Relaxed surfaces of RbScHf2Se6 (P-31m)

Miller indices refer to the conventional cell with roughly a = 6.6 Å, c = 8.5 Å. A slab's termination, or an adsorbate's site, needn't be the most stable one. Unless it was free, the lattice is the bulk crystal's, which may come from another functional.

A (0001) slab (8 Hf, 4 Rb, 4 Sc and 24 Se atoms), relaxed in r2SCAN:
40
Lattice="6.6174 0 0 0 11.4616 0 0 0 32.9598" pbc="T T F"
Rb 6.605 0 8.29
Se 1.054 5.731 10.649
Se 4.38 0 10.708
Se 1.133 1.932 10.7
Se 4.429 3.769 10.658
Se 4.429 7.692 10.658
Se 1.133 9.53 10.7
Sc 3.299 5.731 12.137
Hf 3.329 1.938 12.247
Hf 6.603 3.848 12.187
Hf 6.603 7.614 12.187
Hf 3.329 9.524 12.247
Sc 0.016 0 12.274
Se 2.182 3.81 13.73
Se 5.528 5.731 13.73
Se 2.182 7.651 13.73
Se 2.263 0 13.768
Se 5.511 1.956 13.767
Se 5.511 9.505 13.767
Rb 0.005 0 16.503
Rb 3.303 5.731 16.456
Se 4.398 0 19.23
Se 1.126 1.92 19.23
Se 4.415 3.774 19.193
Se 1.046 5.731 19.192
Se 4.415 7.687 19.193
Se 1.126 9.541 19.23
Hf 6.597 3.793 20.713
Sc 3.292 5.731 20.686
Hf 6.597 7.669 20.713
Sc 0.009 0 20.823
Hf 3.323 1.883 20.772
Hf 3.323 9.579 20.772
Se 2.255 0 22.311
Se 5.497 1.961 22.301
Se 2.175 3.799 22.26
Se 5.546 5.731 22.252
Se 2.175 7.663 22.26
Se 5.497 9.5 22.301
Rb 3.321 5.731 24.67

A (2-1-12) slab (8 Hf, 4 Rb, 4 Sc and 24 Se atoms), relaxed in r2SCAN with the first 20 atoms held:
40
Lattice="10.7958 0 0 0 11.4616 0 0 0 23.9398" pbc="T T F"
Se 0.783 1.942 10.608
Se 0.817 5.731 10.564
Se 0.783 9.52 10.608
Sc 2.683 0 10.663
Se 4.584 1.942 10.718
Hf 2.683 3.821 10.663
Rb 8.081 5.731 10.663
Hf 2.683 7.641 10.663
Se 4.584 9.52 10.718
Se 4.55 5.731 10.761
Se 9.584 0 13.178
Se 9.551 3.789 13.222
Se 9.551 7.673 13.222
Rb 6.053 0 13.277
Hf 0.655 1.91 13.277
Se 2.556 3.789 13.332
Sc 0.655 5.731 13.277
Se 2.556 7.673 13.332
Hf 0.655 9.551 13.277
Se 2.522 0 13.376
Se 6.36 0 7.512
Se 6.472 3.791 7.791
Se 6.472 7.67 7.791
Se 2.836 0 7.959
Se 2.822 3.771 7.991
Se 2.822 7.69 7.991
Rb 9.876 0 8.121
Sc 4.745 5.731 8.138
Hf 4.761 1.95 8.184
Hf 4.761 9.512 8.184
Sc 9.39 0 15.802
Hf 9.373 3.781 15.756
Rb 4.259 5.731 15.819
Hf 9.373 7.681 15.756
Se 0.516 1.96 15.949
Se 0.516 9.502 15.949
Se 0.503 5.731 15.981
Se 7.662 1.94 16.149
Se 7.662 9.522 16.149
Se 7.775 5.731 16.428

A (11-20) slab (8 Hf, 4 Rb, 4 Sc and 24 Se atoms), relaxed in r2SCAN with the first 14 atoms held:
40
Lattice="8.5299 0 0 0 11.4616 0 0 0 28.0684" pbc="T T F"
Hf 0 1.91 12.38
Sc 0 5.731 12.38
Rb 4.265 5.731 12.38
Hf 0 9.551 12.38
Se 6.995 0 13.446
Se 6.995 3.789 13.501
Se 6.995 7.673 13.501
Se 1.535 1.942 14.567
Se 1.535 5.731 14.622
Se 1.535 9.52 14.567
Sc 0 0 15.689
Rb 4.265 0 15.689
Hf 0 3.821 15.689
Hf 0 7.641 15.689
Se 1.368 1.926 7.829
Se 1.365 5.731 7.807
Se 1.368 9.535 7.829
Rb 4.206 0 8.954
Sc 0.247 0 9.172
Hf 0.361 3.824 9.19
Hf 0.361 7.637 9.19
Se 7.103 1.978 10.137
Se 7.139 5.731 10.088
Se 7.103 9.484 10.137
Se 1.625 0 11.411
Se 1.68 3.781 11.374
Se 1.68 7.681 11.374
Se 6.85 1.95 16.694
Se 6.905 5.731 16.657
Se 6.85 9.511 16.694
Se 1.427 3.753 17.931
Se 1.427 7.708 17.931
Se 1.391 0 17.98
Hf 8.169 1.906 18.878
Sc 8.283 5.731 18.897
Hf 8.169 9.555 18.878
Rb 4.324 5.731 19.114
Se 7.162 3.804 20.239
Se 7.162 7.657 20.239
Se 7.165 0 20.261

A (3-1-22) slab (12 Hf, 6 Rb, 6 Sc and 36 Se atoms), relaxed in r2SCAN:
60
Lattice="10.7958 0 0 -2.6835 15.515 0 0 0 27.0107" pbc="T T F"
Se 5.94 6.205 7.501
Se 6.526 1.471 7.801
Hf 6.56 3.918 8.345
Se 7.599 9.638 8.533
Rb 6.742 14.884 8.713
Se 8.954 4.454 8.821
Sc 8.079 7.104 8.839
Se -1.215 12.854 9.167
Se -0.162 7.762 9.335
Hf -0.995 10.311 9.626
Se 1.661 10.884 9.838
Se 3.435 0.483 9.907
Rb 4.451 8.578 9.947
Hf 1.051 13.513 10.257
Sc 5.956 1.012 10.39
Se 3.725 13.876 10.478
Se 5.619 3.771 10.687
Se 8.64 1.602 11.259
Hf 8.204 4.206 11.426
Se 7.558 6.838 11.417
Se -0.079 4.813 11.869
Hf -0.674 7.394 11.923
Se -1.345 10.033 12.129
Rb 2.711 2.708 12.371
Se 1.883 7.93 12.461
Sc 1.346 10.575 12.48
Se 0.765 13.26 12.759
Se 3.93 11.139 13.049
Se 5.563 0.863 13.239
Hf 3.449 13.79 13.179
Hf 8.064 1.358 13.832
Se 5.95 14.285 13.772
Se 7.583 4.009 13.961
Se -0.047 1.888 14.252
Sc -0.628 4.574 14.531
Se -1.166 7.218 14.55
Rb -1.994 12.44 14.639
Se 2.062 5.115 14.881
Hf 1.391 7.754 15.088
Se 0.796 10.336 15.141
Se 3.955 8.31 15.593
Hf 3.309 10.943 15.585
Se 2.873 13.546 15.751
Se 5.894 11.377 16.324
Se 7.788 1.272 16.533
Sc 5.557 14.137 16.62
Hf 10.462 1.635 16.753
Rb 7.062 6.57 17.063
Se 8.078 14.665 17.103
Se 9.852 4.264 17.173
Hf 1.713 4.837 17.385
Se 0.88 7.386 17.676
Se 1.933 2.294 17.843
Sc 3.434 8.044 18.172
Se 2.559 10.694 18.19
Rb 4.771 0.264 18.297
Se 3.914 5.511 18.478
Hf 4.953 11.23 18.666
Se 4.987 13.677 19.21
Se 5.573 8.943 19.51

A (2-1-11) slab (16 Hf, 8 Rb, 8 Sc and 48 Se atoms), relaxed in r2SCAN with the first 38 atoms held:
80
Lattice="10.7958 0 0 1.3727 19.4268 0 0 0 28.239" pbc="T T F"
Se 0.559 1.941 12.087
Se 2.554 5.162 12.138
Se 4.582 8.363 12.087
Se 6.644 11.654 12.087
Se 8.638 14.876 12.138
Se 10.666 18.076 12.087
Sc 8.768 1.27 12.577
Hf 10.796 4.508 12.577
Hf 2.028 7.746 12.577
Sc 4.056 10.984 12.577
Hf 6.084 14.222 12.577
Hf 8.112 17.459 12.577
Se 10.27 7.092 13.016
Se 5.558 16.805 13.016
Se 6.18 0.6 13.067
Se 8.242 3.891 13.067
Se 1.469 10.313 13.067
Se 3.53 13.605 13.067
Rb 7.426 8.873 14.119
Rb 2.714 18.586 14.119
Se 9.294 0.941 15.223
Se 0.526 4.141 15.172
Se 2.588 7.433 15.172
Se 4.582 10.654 15.223
Se 6.61 13.855 15.172
Se 8.672 17.146 15.172
Hf 6.74 0.287 15.662
Hf 8.768 3.524 15.662
Sc 10.796 6.762 15.662
Hf 2.028 10 15.662
Hf 4.056 13.238 15.662
Sc 6.084 16.476 15.662
Se 6.214 2.87 16.101
Se 1.502 12.583 16.101
Se 8.208 6.092 16.152
Se 10.27 9.383 16.152
Se 3.497 15.805 16.152
Se 5.558 19.096 16.152
Se 1.486 19.368 8.424
Se 4.265 6.358 8.573
Se 6.32 9.55 8.615
Se 8.299 12.8 8.56
Se 2.348 3.014 8.768
Se 10.502 16.003 8.773
Rb 4.167 17.656 9.535
Hf 10.871 2.28 9.609
Sc 2.01 5.507 9.572
Hf 4.102 8.675 9.6
Hf 6.148 11.898 9.59
Sc 8.137 15.188 9.568
Hf 10.192 18.386 9.598
Se 3.518 11.33 9.926
Se 7.585 17.858 9.942
Se 8.226 1.599 9.954
Se 10.185 4.812 9.976
Se 1.484 8.168 10.015
Se 5.489 14.526 9.988
Rb 5.555 3.732 10.509
Rb 11.227 12.746 10.487
Rb 3.212 4.3 17.73
Rb 9.709 14.714 17.752
Se 8.656 19.292 18.224
Se 9.379 3.22 18.263
Se 0.542 6.434 18.285
Se 2.555 9.601 18.297
Se 4.651 12.933 18.251
Se 6.622 16.129 18.313
Hf 8.692 5.753 18.63
Hf 10.744 9.073 18.641
Hf 3.992 15.562 18.649
Hf 6.038 18.784 18.639
Sc 6.758 2.525 18.667
Rb 5.974 9.803 18.704
Sc 2.003 12.271 18.671
Se 6.42 5.018 19.471
Se 10.434 11.456 19.466
Se 3.82 17.91 19.624
Se 4.502 1.675 19.666
Se 1.841 14.659 19.679
Se 8.655 8.091 19.815

A (2-1-11) slab (8 Hf, 4 Rb, 4 Sc and 24 Se atoms), relaxed in r2SCAN with the first 16 atoms held:
40
Lattice="10.7958 0 0 4.7116 9.7134 0 0 0 27.1866" pbc="T T F"
Se 9.294 1.35 12.087
Se 7.266 4.551 12.138
Se 5.271 7.772 12.087
Hf 6.74 1.967 12.577
Hf 4.712 5.205 12.577
Sc 13.479 8.443 12.577
Se 4.186 2.622 13.016
Se 12.953 5.822 13.067
Se 10.892 9.114 13.067
Rb 1.342 0.84 14.119
Se 7.299 2.281 15.172
Se 5.237 5.572 15.172
Se 14.005 8.772 15.223
Sc 4.712 2.951 15.662
Hf 13.479 6.189 15.662
Hf 11.451 9.427 15.662
Se 0.17 0.106 8.451
Se 9.164 3.432 8.744
Se 7.088 6.747 8.744
Hf 8.835 1.056 9.603
Sc 6.828 4.277 9.572
Hf 4.806 7.488 9.603
Rb 2.834 1.775 9.657
Se 6.241 1.601 9.915
Se 4.164 4.917 9.915
Se 12.968 8.123 9.907
Rb 10.109 6.332 10.778
Se 4.105 0.274 15.953
Se 2.038 3.574 15.953
Se 10.891 6.822 15.99
Rb 7.998 5.01 17.797
Se 7.134 0.088 18.207
Se 3.193 6.38 18.207
Se 5.082 3.183 18.294
Hf 4.451 0.529 18.478
Hf 2.419 3.774 18.478
Sc 11.364 7.118 18.578
Se 2.188 1.37 19.335
Se 11.067 4.675 19.467
Se 9.036 7.917 19.467

A (11-21) slab (8 Hf, 4 Rb, 4 Sc and 24 Se atoms), relaxed in r2SCAN with the first 13 atoms held:
40
Lattice="10.7958 0 0 -4.7116 9.7134 0 0 0 28.3553" pbc="T T F"
Hf 2.028 0.984 12.635
Sc 4.056 4.222 12.635
Hf 6.084 7.459 12.635
Se -2.845 6.253 14.119
Se -0.783 9.544 14.119
Se 5.956 3.031 14.171
Se 2.156 3.12 14.236
Rb 0.686 6.332 14.178
Se 4.217 6.412 14.236
Se -4.584 9.633 14.185
Hf 4.056 1.967 15.72
Hf 6.084 5.205 15.72
Sc -2.683 8.443 15.72
Se 1.681 1.221 7.847
Se 3.754 4.411 7.831
Se 5.719 7.668 7.847
Rb -1.662 7.803 7.761
Hf 2.394 3.025 9.514
Hf 4.407 6.239 9.514
Sc -4.514 9.589 9.542
Se 2.253 5.351 10.928
Se 0.271 2.198 11.013
Se 4.225 8.51 11.013
Se 4.072 1.923 11.069
Se 6.131 5.21 11.069
Se -2.732 8.474 11.096
Rb 7.679 1.952 11.58
Se 5.848 0.783 17.198
Se 7.932 4.11 17.198
Se 4.079 4.207 17.177
Se 2.057 1.01 17.254
Se -0.84 7.288 17.31
Se 6.074 7.422 17.254
Rb 9.362 0.898 17.453
Sc 5.835 3.107 18.805
Hf -2.947 6.372 18.8
Hf -0.935 9.585 18.8
Se -2.413 8.274 20.411
Se 4.62 1.551 20.46
Se 6.705 4.88 20.46

A (22-41) slab (14 Hf, 7 Rb, 7 Sc and 42 Se atoms), relaxed in r2SCAN with the first 29 atoms held:
70
Lattice="11.4616 0 0 -5.7308 17.3777 0 0 0 28.4304" pbc="T T F"
Se 0 7.7 12.306
Se 3.789 7.71 12.36
Se 7.673 7.71 12.36
Hf 1.91 0.63 12.591
Sc 5.731 0.63 12.591
Hf 9.551 0.63 12.591
Se -1.942 10.928 12.822
Se 1.942 10.928 12.822
Se 5.731 10.938 12.876
Rb 0 13.821 13.403
Se 5.731 16.703 13.93
Se -1.942 16.714 13.984
Se 1.942 16.714 13.984
Sc 0 9.634 14.215
Hf 3.821 9.634 14.215
Hf 7.641 9.634 14.215
Se 1.942 2.554 14.446
Se 9.52 2.554 14.446
Se 5.731 2.564 14.5
Rb 0 5.447 15.027
Se -1.942 8.34 15.608
Se 1.942 8.34 15.608
Se 5.731 8.33 15.554
Sc 0 1.26 15.839
Hf 3.821 1.26 15.839
Hf 7.641 1.26 15.839
Se -3.789 11.558 16.07
Se 0 11.568 16.124
Se 3.789 11.558 16.07
Se 1.926 0.89 7.8
Se 9.536 0.89 7.8
Se 5.731 1.061 7.843
Rb 0 3.665 7.981
Sc 0 0.121 9.412
Hf 3.834 0.306 9.395
Hf 7.628 0.306 9.395
Se 0 9.652 9.366
Se 3.795 9.881 9.447
Se 7.667 9.881 9.447
Rb 5.731 13.031 10.051
Se 0 16.154 10.596
Se -3.742 16.118 10.689
Se 3.742 16.118 10.689
Sc 5.731 9.115 10.999
Hf -1.919 9.15 11.007
Hf 1.919 9.15 11.007
Se 0 1.99 11.249
Se 3.783 2.07 11.235
Se 7.678 2.07 11.235
Rb 5.731 4.874 12.162
Rb 5.731 14.441 16.556
Se 0 17.259 17.101
Se -3.782 17.231 17.178
Se 3.782 17.231 17.178
Hf -1.908 10.113 17.437
Hf 1.908 10.113 17.437
Sc 5.731 10.149 17.441
Se 3.775 3.162 17.645
Se 7.686 3.162 17.645
Se 0 3.167 17.759
Rb 5.731 6.204 18.543
Hf 1.902 1.656 19.021
Sc 5.731 1.689 19.027
Hf 9.56 1.656 19.021
Se 3.794 9.368 18.97
Se 7.667 9.368 18.97
Se 0 9.477 19.017
Se 0 0.882 20.539
Se 3.77 1.223 20.641
Se 7.692 1.223 20.641
